Relaxed point defects in C6B5N5 (Cm)

Each is one defect in a periodic cell, named by the atoms that it adds and removes. Nearby atoms may have rearranged, and its site needn't be the most stable one. Unless it was free, the lattice is the bulk crystal's, which may come from another functional.

One interstitial H atom (B45C54HN45, charge +1), loosely relaxed in HSE06:
145
Lattice="3.8038 0 7.9585 -8.8626 0 3.9074 1.9019 -14.92 3.9792" pbc="T T T"
C -0.625 -2.443 1.238
C -0.62 -0.003 1.245
C -0.896 -3.667 1.89
C -0.906 -1.223 1.899
C -1.468 -3.681 3.221
C -1.469 -1.227 3.216
N -1.464 -6.126 3.311
N -5.009 -1.246 3.31
C -1.742 -4.897 3.902
C -1.753 -2.463 3.878
C -1.736 -0.01 3.877
B -1.671 -9.906 4.007
B 1.895 -7.514 4.009
B -1.722 -7.395 3.993
B -5.281 -5.003 3.961
B 1.888 -5.004 4.007
B -5.287 -2.498 3.966
B 1.888 -2.498 4.014
C 1.327 -12.479 5.246
C -2.297 -4.874 5.198
C -2.312 -2.444 5.193
C -2.299 -0.003 5.2
N -2.232 -12.41 5.33
C 1.601 -10.029 5.343
N -2.221 -9.908 5.332
N -5.842 -7.496 5.272
N 1.293 -7.494 5.311
N -2.282 -7.414 5.309
N -5.843 -5.002 5.284
N 1.307 -4.999 5.319
N -5.848 -2.498 5.288
N 1.321 -2.496 5.332
H 2.602 -9.931 5.827
C -2.583 -3.666 5.845
C 1.011 -13.711 5.888
C 1.101 -11.289 5.927
B -6.104 -8.749 5.899
B -6.118 -6.244 5.934
B -2.577 -6.165 5.938
B -6.126 -3.746 5.943
B -6.122 -1.246 5.95
C -2.589 -1.222 5.857
B -2.519 -13.664 5.983
B -2.5 -11.164 5.992
B -2.525 -8.667 5.98
B 1.039 -8.724 5.972
B 1.01 -6.235 5.969
B 1.032 -3.742 5.983
B 1.046 -1.244 5.994
C 0.459 -13.701 7.201
C -6.666 -11.225 7.154
C 0.512 -11.248 7.217
N -6.658 -8.797 7.244
C -3.148 -3.677 7.179
C -3.148 -1.221 7.174
N -3.075 -13.66 7.307
N -3.05 -11.153 7.318
N 0.458 -8.78 7.28
N -3.072 -8.641 7.307
N -6.687 -6.274 7.257
N 0.447 -6.263 7.286
N -3.138 -6.122 7.272
N -6.696 -3.756 7.261
N 0.463 -3.752 7.3
N -6.691 -1.247 7.268
N 0.477 -1.245 7.312
C -6.96 -12.464 7.826
C -6.886 -10.021 7.818
C -3.431 -2.457 7.835
C -3.414 0.001 7.831
C 0.199 -12.476 7.869
C 0.221 -10.02 7.894
C -3.417 -4.895 7.863
C 3.762 -4.895 7.911
C 3.743 -2.458 7.884
C 3.758 -0.001 7.885
B -3.367 -14.914 7.957
B 3.81 -14.914 8.005
B -3.328 -12.41 7.974
B -3.314 -9.905 7.978
B 0.17 -7.509 7.951
B -3.376 -7.394 7.96
B 3.804 -7.393 8.011
B 0.183 -4.999 7.955
B 0.193 -2.496 7.965
C -0.364 -12.481 9.183
C -0.328 -10.041 9.176
C -3.97 -4.871 9.161
C 3.2 -4.874 9.204
C -3.991 -2.436 9.153
N -3.931 -14.914 9.277
N 3.24 -14.912 9.323
N -3.88 -12.411 9.301
N 3.277 -12.409 9.34
N -3.851 -9.907 9.314
N 3.297 -9.907 9.35
N -0.378 -7.495 9.27
N -3.925 -7.411 9.282
N 3.225 -7.414 9.318
N -0.376 -4.998 9.276
N -0.369 -2.497 9.286
C -0.661 -13.708 9.839
C -0.617 -11.26 9.83
C -4.261 -3.662 9.805
C -4.267 -1.215 9.815
B -4.183 -13.665 9.948
B -0.638 -8.746 9.909
B -4.239 -6.162 9.905
B -0.652 -6.24 9.931
B 2.915 -6.166 9.943
B -0.649 -3.744 9.941
B -0.641 -1.244 9.949
B 2.977 -13.663 9.989
B -4.123 -11.167 9.973
B 3.003 -11.164 10
B -4.145 -8.662 9.962
B 2.972 -8.667 9.987
C -4.83 -3.677 11.136
C -4.833 -1.219 11.134
C -1.22 -13.696 11.154
C -1.186 -11.236 11.156
N -1.199 -8.786 11.238
N -4.813 -6.124 11.231
N -4.751 -13.66 11.266
N 2.41 -13.659 11.307
N -4.705 -11.152 11.286
N 2.428 -11.153 11.316
N -4.727 -8.641 11.275
N 2.398 -8.642 11.302
N -1.205 -6.266 11.254
N -1.209 -3.753 11.262
C -1.483 -12.462 11.814
C -1.461 -10.02 11.834
B -5.009 -12.412 11.933
B -4.978 -9.905 11.949
B -1.479 -7.515 11.911
B 2.113 -14.913 11.957
B 2.137 -12.411 11.969
C -2.077 -14.91 13.138
C -2.048 -12.472 13.129
C -2.012 -10.04 13.129
N 1.546 -14.913 13.275
C -2.341 -13.695 13.794
C -2.309 -11.25 13.772
C -2.903 -13.682 15.121

One interstitial H atom (B45C54HN45, atomic moments summing to 0.5 μB), loosely relaxed in HSE06:
145
Lattice="3.8038 0 7.9585 -8.8626 0 3.9074 1.9019 -14.92 3.9792" pbc="T T T"
C -0.632 -2.446 1.24
C -0.629 -0.002 1.246
C -0.9 -3.666 1.889
C -0.916 -1.22 1.902
C -1.47 -3.683 3.223
C -1.475 -1.226 3.217
N -1.46 -6.132 3.308
N -5.003 -1.246 3.31
C -1.743 -4.897 3.905
C -1.757 -2.463 3.88
C -1.747 -0.007 3.879
B -1.666 -9.909 4.005
B 1.895 -7.514 4.008
B -1.716 -7.397 3.989
B -5.274 -5.001 3.963
B 1.894 -5.002 4.008
B -5.281 -2.497 3.966
B 1.894 -2.498 4.013
C 1.323 -12.476 5.247
C -2.296 -4.876 5.196
C -2.318 -2.446 5.197
C -2.309 -0.001 5.205
N -2.231 -12.412 5.325
N -2.22 -9.911 5.328
N -5.843 -7.491 5.271
N 1.295 -7.491 5.312
N -2.28 -7.417 5.305
N -5.835 -4.999 5.285
N 1.314 -4.997 5.32
N -5.845 -2.497 5.287
N 1.325 -2.495 5.331
C 1.626 -10.023 5.359
H 2.63 -9.925 5.834
C -2.586 -3.666 5.846
C 1.002 -13.708 5.889
C 1.091 -11.283 5.928
B -6.112 -8.744 5.901
B -6.115 -6.242 5.935
B -2.578 -6.168 5.937
B -6.12 -3.744 5.943
B -6.119 -1.245 5.948
C -2.597 -1.219 5.862
B -2.518 -13.665 5.98
B -2.496 -11.167 5.989
B -2.523 -8.669 5.976
B 1.048 -8.725 5.976
B 1.017 -6.234 5.971
B 1.038 -3.741 5.983
B 1.052 -1.243 5.993
C 0.445 -13.7 7.204
C -6.675 -11.218 7.159
C 0.499 -11.246 7.214
N -6.663 -8.789 7.241
C -3.152 -3.68 7.181
C -3.155 -1.221 7.175
N -3.074 -13.661 7.303
N -3.048 -11.156 7.313
N 0.456 -8.776 7.281
N -3.071 -8.646 7.302
N -6.685 -6.271 7.257
N 0.454 -6.261 7.288
N -3.139 -6.132 7.266
N -6.691 -3.755 7.261
N 0.471 -3.751 7.301
N -6.687 -1.247 7.266
N 0.482 -1.245 7.31
C -6.967 -12.466 7.833
C -6.891 -10.021 7.819
C -3.438 -2.46 7.838
C 0.184 -12.471 7.872
C 0.213 -10.02 7.897
C -3.422 -4.896 7.864
C 3.759 -4.896 7.911
C 3.736 -2.46 7.884
C 3.749 -0.001 7.884
B -3.365 -14.915 7.954
B 3.813 -14.914 8.003
B -3.326 -12.412 7.971
B -3.31 -9.908 7.975
B 0.173 -7.508 7.951
B -3.376 -7.396 7.953
B 3.812 -7.395 8.008
B 0.192 -4.998 7.956
B 0.2 -2.496 7.965
C -0.377 -12.477 9.185
C -0.335 -10.039 9.178
C -3.972 -4.875 9.155
C 3.201 -4.876 9.201
C -3.999 -2.442 9.155
N -3.929 -14.914 9.275
N 3.242 -14.913 9.32
N -3.873 -12.412 9.299
N 3.28 -12.411 9.337
N -3.839 -9.91 9.313
N 3.304 -9.91 9.348
N -0.374 -7.492 9.272
N -3.924 -7.416 9.277
N 3.233 -7.417 9.318
N -0.365 -4.997 9.279
N -0.363 -2.496 9.286
C -0.673 -13.705 9.843
C -0.63 -11.256 9.836
C -4.266 -3.664 9.803
C -4.278 -1.217 9.818
B -4.181 -13.665 9.944
B -0.64 -8.744 9.91
B -4.24 -6.166 9.902
B -0.644 -6.238 9.933
B 2.919 -6.167 9.943
B -0.641 -3.743 9.942
B -0.636 -1.244 9.948
B 2.981 -13.664 9.987
B -4.115 -11.168 9.971
B 3.01 -11.166 9.999
B -4.141 -8.665 9.958
B 2.982 -8.669 9.986
C -4.835 -3.681 11.135
C -4.841 -1.22 11.13
C -1.231 -13.694 11.159
C -1.196 -11.233 11.159
N -1.202 -8.782 11.239
N -4.81 -6.131 11.228
N -4.75 -13.661 11.263
N 2.41 -13.661 11.303
N -4.696 -11.154 11.285
N 2.43 -11.156 11.312
N -4.715 -8.644 11.276
N 2.404 -8.646 11.3
N -1.199 -6.263 11.255
N -1.201 -3.752 11.264
C -1.523 -14.917 11.814
C -1.497 -12.459 11.821
C -1.468 -10.018 11.836
B -5.005 -12.413 11.931
B -4.97 -9.907 11.948
B -1.479 -7.512 11.912
B 2.116 -14.914 11.954
B 2.142 -12.412 11.966
C -2.087 -14.911 13.142
C -2.059 -12.469 13.132
C -2.022 -10.036 13.13
N 1.547 -14.914 13.272
C -2.352 -13.697 13.798
C -2.322 -11.245 13.777
C -2.913 -13.684 15.125

One interstitial H atom (B45C54HN45, charge -1), loosely relaxed in HSE06:
145
Lattice="3.8038 0 7.9585 -8.8626 0 3.9074 1.9019 -14.92 3.9792" pbc="T T T"
C -0.578 -2.433 1.256
C -0.861 -3.655 1.918
C -0.861 -1.214 1.911
C -1.44 -3.651 3.206
C -1.416 -1.215 3.227
N -1.396 -6.171 3.325
H -3.018 -4.951 3.338
N -5.001 -1.253 3.308
C -2.013 -4.919 3.78
C -1.709 -2.456 3.879
B -1.621 -9.92 4.026
B 1.907 -7.52 4.009
B -1.653 -7.406 4.012
B -5.293 -2.503 3.958
B -5.257 -0.001 3.978
C 1.31 -14.909 5.227
C 1.321 -12.469 5.219
C 1.354 -10.039 5.227
C -2.292 -4.88 5.247
C -2.298 -2.44 5.199
N -2.216 -12.42 5.332
N -2.2 -9.92 5.341
N -5.849 -7.498 5.27
N 1.351 -7.498 5.329
N -2.251 -7.427 5.324
N -5.857 -5.004 5.271
N 1.36 -5.004 5.337
N -5.835 -2.504 5.287
N 1.362 -2.504 5.345
N -5.819 -0.002 5.299
N 1.36 -0.003 5.348
C 1.033 -13.696 5.883
C 1.059 -11.252 5.874
B -6.122 -8.753 5.907
B -6.123 -6.248 5.932
B -6.116 -3.752 5.942
C -2.547 -3.689 5.873
C -2.567 -1.237 5.852
B -2.503 -13.67 5.985
B -2.487 -11.172 5.994
B 1.064 -8.75 5.961
B -2.503 -8.672 5.985
B -2.534 -6.168 5.97
B 1.072 -6.247 5.987
B 1.078 -3.751 5.997
B -6.099 -1.253 5.954
B 1.08 -1.253 6.003
C 0.472 -13.69 7.199
C -6.688 -11.233 7.155
C 0.491 -11.231 7.205
N -6.684 -8.786 7.241
C -3.1 -3.689 7.217
C -3.13 -1.227 7.183
N -3.068 -13.668 7.305
N -3.059 -11.163 7.311
N 0.494 -8.786 7.29
N -3.067 -8.65 7.31
N -6.666 -6.27 7.259
N 0.501 -6.27 7.304
N -3.094 -6.132 7.304
N -6.66 -3.76 7.27
N 0.503 -3.758 7.312
N -6.661 -1.256 7.275
N 0.508 -1.253 7.32
C -6.981 -12.46 7.809
C -6.958 -10.02 7.839
C -3.408 -0.009 7.83
C 0.193 -14.915 7.862
C 0.198 -12.459 7.86
C 0.219 -10.02 7.888
B -6.939 -5.009 7.925
C -3.381 -4.902 7.896
C 3.773 -4.902 7.938
B -6.938 -2.507 7.931
C -3.402 -2.463 7.857
C 3.774 -2.456 7.895
B -6.934 -0.004 7.936
B -3.339 -12.417 7.967
B -3.331 -9.913 7.97
B 0.206 -7.52 7.958
B -3.365 -7.403 7.97
B 3.826 -7.406 8.018
B 0.203 -5.008 7.953
B 0.217 -2.504 7.969
B 0.234 -0.002 7.982
C -0.38 -14.918 9.179
C -0.364 -12.475 9.176
C -0.336 -10.041 9.181
C -3.951 -4.879 9.182
C 3.225 -4.882 9.218
C -3.973 -2.445 9.167
C -3.975 -0.001 9.157
N -3.904 -12.42 9.287
N 3.276 -12.422 9.335
N -3.895 -9.919 9.291
N 3.305 -9.923 9.348
N -0.377 -7.499 9.266
N -3.937 -7.423 9.283
N 3.295 -7.431 9.342
N -0.407 -5.004 9.255
N -0.374 -2.502 9.278
N -0.336 0 9.299
C -0.657 -13.705 9.836
C -0.629 -11.255 9.83
C -4.245 -3.67 9.826
C -4.257 -1.22 9.819
B -4.183 -13.672 9.943
B -4.174 -11.173 9.949
B -0.643 -8.753 9.907
B -4.19 -8.678 9.943
B -4.236 -6.172 9.917
B -0.684 -6.249 9.91
B -0.69 -3.748 9.914
B -0.634 -1.25 9.946
B 2.992 -13.673 9.989
B 3.013 -11.175 10.001
B 3.029 -8.68 10.009
B 2.972 -6.184 9.976
C -4.815 -1.218 11.135
C -1.224 -13.695 11.151
C -1.201 -11.235 11.158
N -1.215 -8.788 11.235
N -1.25 -6.27 11.231
N -4.801 -6.137 11.242
N -1.256 -3.758 11.235
C -4.811 -3.681 11.151
N -4.75 -13.671 11.262
N 2.425 -13.671 11.308
N -4.74 -11.166 11.267
N 2.446 -11.169 11.319
N -4.745 -8.655 11.265
N 2.47 -8.663 11.329
C -1.492 -12.467 11.81
C -1.478 -10.023 11.839
B -5.02 -12.42 11.923
B -5.003 -9.917 11.932
B -1.502 -7.522 11.905
B -1.526 -5.008 11.896
B 2.156 -12.421 11.972
C -2.056 -12.473 13.129
C -2.028 -10.039 13.133
C -2.346 -13.701 13.791
C -2.317 -11.255 13.782
C -2.908 -13.692 15.105
C -3.19 -14.916 15.769
